Relaxed structures from a DFT study of the gas-phase insertion Nb(CH3)3Cl2 + SiH2 → Nb(SiH2Cl)(CH3)3Cl

They can include metastable forms and fragments. Learned potentials proposed many of the starting structures.

A free molecule (3 C, 2 Cl, 11 H, 1 Nb and 1 Si atoms, singlet), relaxed in ωB97X-D3(BJ):
18
pbc="F F F"
Nb 0.214 -0.172 0.565
C 2.005 0.64 -0.342
H 1.927 1.29 -1.226
H 2.789 -0.111 -0.53
H 2.336 1.265 0.516
C -0.711 1.519 1.493
H -1.806 1.514 1.363
H -0.328 2.471 1.09
H -0.472 1.458 2.57
C -1.413 -1.573 0.283
H -1.875 -1.469 1.289
H -2.188 -1.37 -0.47
H -1.085 -2.618 0.173
Cl 1.33 -1.457 2.093
Si 0.067 -0.635 -1.882
H -0.868 -1.592 -2.53
H 1.111 -0.317 -2.891
Cl -1.031 1.157 -1.563

The reactants' complex (3 C, 2 Cl, 11 H, 1 Nb and 1 Si atoms, singlet), relaxed in ωB97X-D3(BJ):
18
pbc="F F F"
Nb -0.006 -0.304 0.227
C 2.089 -0.194 0.693
H 2.252 0.182 1.715
H 2.671 0.418 -0.013
H 2.44 -1.241 0.641
C -1.669 0.855 0.849
H -1.972 1.419 -0.053
H -2.456 0.123 1.103
H -1.535 1.561 1.681
C -0.711 -1.903 -1.029
H -1.372 -1.531 -1.827
H 0.133 -2.436 -1.499
H -1.267 -2.608 -0.393
Cl 0.621 0.449 -2.101
Cl -0.183 -1.617 2.105
Si 0.949 2.421 -1.049
H -0.498 2.824 -1.303
H 0.513 1.582 0.252
